Relaxed structures: V4GaC3

The amount of S in V4GaC3 was varied, by putting it in place of one C atom (site 1 of 2) in cells of 48 and 16 atoms. In each cell the atoms and the lattice relaxed.

V4GaC3 (P63/mmc), relaxed in r2SCAN+rVV10:
{"group": "P6_3/mmc", "cell": {"a": 2.911, "c": 22.4}, "sites": [["C", "2a", 0, 0, 0], ["C", "4f", "1/3", "2/3", 0.6089], ["Ga", "2c", "1/3", "2/3", 0.25], ["V", "4e", 0, 0, 0.1559], ["V", "4f", "1/3", "2/3", 0.0549]]}

V4GaC3 (P63/mmc), relaxed in HSE12s:
{"group": "P6_3/mmc", "cell": {"a": 2.881, "c": 22.306}, "sites": [["C", "2a", 0, 0, 0], ["C", "4f", "1/3", "2/3", 0.6085], ["Ga", "2c", "1/3", "2/3", 0.25], ["V", "4e", 0, 0, 0.1549], ["V", "4f", "1/3", "2/3", 0.0547]]}

S substituting for C (site 1 of 2) in V4GaC3 (P63/mmc), 5.56% S, relaxed in r2SCAN:
{"group": "P-31m", "cell": {"a": 5.1, "c": 22.517}, "sites": [["C", "1b", 0, 0, 0.5], ["C", "2c", "1/3", "2/3", 0], ["C", "2d", "1/3", "2/3", 0.5], ["C", "6k", 0, 0.326, 0.8876], ["C", "6k", 0, 0.3333, 0.608], ["Ga", "6k", 0, 0.3338, 0.2522], ["S", "1a", 0, 0, 0], ["V", "2e", 0, 0, 0.1577], ["V", "2e", 0, 0, 0.3456], ["V", "4h", "1/3", "2/3", 0.1589], ["V", "4h", "1/3", "2/3", 0.3457], ["V", "6k", 0, 0.3333, 0.4455], ["V", "6k", 0, 0.3631, 0.0603]]}

S substituting for C (site 1 of 2) in V4GaC3 (P63/mmc), 5.56% S, relaxed in PBEsol:
{"group": "P-31m", "cell": {"a": 5.065, "c": 22.404}, "sites": [["C", "1b", 0, 0, 0.5], ["C", "2c", "1/3", "2/3", 0], ["C", "2d", "1/3", "2/3", 0.5], ["C", "6k", 0, 0.3257, 0.8878], ["C", "6k", 0, 0.3333, 0.6077], ["Ga", "6k", 0, 0.3341, 0.2522], ["S", "1a", 0, 0, 0], ["V", "2e", 0, 0, 0.1579], ["V", "2e", 0, 0, 0.3457], ["V", "4h", "1/3", "2/3", 0.1587], ["V", "4h", "1/3", "2/3", 0.3458], ["V", "6k", 0, 0.3333, 0.4455], ["V", "6k", 0, 0.3615, 0.0603]]}

S substituting for C (site 1 of 2) in V4GaC3 (P63/mmc), 5.56% S, relaxed in r2SCAN+rVV10:
{"group": "P-31m", "cell": {"a": 5.09, "c": 22.468}, "sites": [["C", "1b", 0, 0, 0.5], ["C", "2c", "1/3", "2/3", 0], ["C", "2d", "1/3", "2/3", 0.5], ["C", "6k", 0, 0.326, 0.8875], ["C", "6k", 0, 0.3333, 0.6081], ["Ga", "6k", 0, 0.3338, 0.2522], ["S", "1a", 0, 0, 0], ["V", "2e", 0, 0, 0.1579], ["V", "2e", 0, 0, 0.3454], ["V", "4h", "1/3", "2/3", 0.1591], ["V", "4h", "1/3", "2/3", 0.3455], ["V", "6k", 0, 0.3333, 0.4455], ["V", "6k", 0, 0.3628, 0.0604]]}

S substituting for C (site 1 of 2) in V4GaC3 (P63/mmc), 5.56% S, relaxed in HSE06:
{"group": "P-31m", "cell": {"a": 5.058, "c": 22.413}, "sites": [["C", "1b", 0, 0, 0.5], ["C", "2c", "1/3", "2/3", 0], ["C", "2d", "1/3", "2/3", 0.5], ["C", "6k", 0, 0.3254, 0.888], ["C", "6k", 0, 0.3333, 0.6077], ["Ga", "6k", 0, 0.334, 0.2522], ["S", "1a", 0, 0, 0], ["V", "2e", 0, 0, 0.157], ["V", "2e", 0, 0, 0.3462], ["V", "4h", "1/3", "2/3", 0.158], ["V", "4h", "1/3", "2/3", 0.3462], ["V", "6k", 0, 0.3333, 0.4455], ["V", "6k", 0, 0.3627, 0.0603]]}

S substituting for C (site 1 of 2) in V4GaC3 (P63/mmc), 5.56% S, relaxed in HSE12s:
{"group": "P-31m", "cell": {"a": 5.041, "c": 22.358}, "sites": [["C", "1b", 0, 0, 0.5], ["C", "2c", "1/3", "2/3", 0], ["C", "2d", "1/3", "2/3", 0.5], ["C", "6k", 0, 0.3252, 0.888], ["C", "6k", 0, 0.3333, 0.6077], ["Ga", "6k", 0, 0.3341, 0.2522], ["S", "1a", 0, 0, 0], ["V", "2e", 0, 0, 0.1567], ["V", "2e", 0, 0, 0.3464], ["V", "4h", "1/3", "2/3", 0.1577], ["V", "4h", "1/3", "2/3", 0.3465], ["V", "6k", 0, 0.3332, 0.4457], ["V", "6k", 0, 0.3629, 0.0602]]}

S substituting for C (site 1 of 2) in V4GaC3 (P63/mmc), 16.7% S, relaxed in r2SCAN:
16
Lattice="2.9597 0 0 -1.4798 2.5631 0 0 0 23.1243" pbc="T T T"
S 0 0 0
V 0 1.709 1.794
C 1.48 0.854 2.853
V 0 0 3.909
Ga 0 1.709 6.01
V 0 0 8.099
C 1.48 0.854 9.136
V 0 1.709 10.339
C 0 0 11.562
V 1.48 0.854 12.785
C 0 1.709 13.988
V 0 0 15.025
Ga 1.48 0.854 17.115
V 0 0 19.216
C 0 1.709 20.272
V 1.48 0.854 21.33

S substituting for C (site 1 of 2) in V4GaC3 (P63/mmc), 16.7% S, relaxed in PBEsol:
16
Lattice="2.9324 0 0 -1.4662 2.5395 0 0 0 23.0714" pbc="T T T"
S 0 0 0
V 0 1.693 1.79
C 1.466 0.847 2.855
V 0 0 3.912
Ga 0 1.693 6.004
V 0 0 8.087
C 1.466 0.847 9.127
V 0 1.693 10.317
C 0 0 11.536
V 1.466 0.847 12.755
C 0 1.693 13.945
V 0 0 14.984
Ga 1.466 0.847 17.068
V 0 0 19.159
C 0 1.693 20.216
V 1.466 0.847 21.281

S substituting for C (site 1 of 2) in V4GaC3 (P63/mmc), 16.7% S, relaxed in r2SCAN+rVV10:
16
Lattice="2.9527 0 0 -1.4763 2.5571 0 0 0 23.0792" pbc="T T T"
S 0 0 0
V 0 1.705 1.79
C 1.476 0.852 2.85
V 0 0 3.907
Ga 0 1.705 5.998
V 0 0 8.078
C 1.476 0.852 9.117
V 0 1.705 10.318
C 0 0 11.54
V 1.476 0.852 12.761
C 0 1.705 13.962
V 0 0 15.001
Ga 1.476 0.852 17.081
V 0 0 19.172
C 0 1.705 20.229
V 1.476 0.852 21.29

S substituting for C (site 1 of 2) in V4GaC3 (P63/mmc), 16.7% S, relaxed in HSE06:
16
Lattice="2.9342 0 0 -1.4671 2.5411 0 0 0 23.0335" pbc="T T T"
S 0 0 0
V 0 1.694 1.786
C 1.467 0.847 2.836
V 0 0 3.872
Ga 0 1.694 5.988
V 0 0 8.079
C 1.467 0.847 9.108
V 0 1.694 10.296
C 0 0 11.517
V 1.467 0.847 12.737
C 0 1.694 13.926
V 0 0 14.954
Ga 1.467 0.847 17.046
V 0 0 19.162
C 0 1.694 20.197
V 1.467 0.847 21.248

S substituting for C (site 1 of 2) in V4GaC3 (P63/mmc), 16.7% S, relaxed in HSE12s:
16
Lattice="2.9241 0 0 -1.4621 2.5324 0 0 0 22.9743" pbc="T T T"
S 0 0 0
V 0 1.688 1.779
C 1.462 0.844 2.828
V 0 0 3.853
Ga 0 1.688 5.97
V 0 0 8.063
C 1.462 0.844 9.084
V 0 1.688 10.276
C 0 0 11.487
V 1.462 0.844 12.698
C 0 1.688 13.89
V 0 0 14.911
Ga 1.462 0.844 17.004
V 0 0 19.122
C 0 1.688 20.147
V 1.462 0.844 21.195
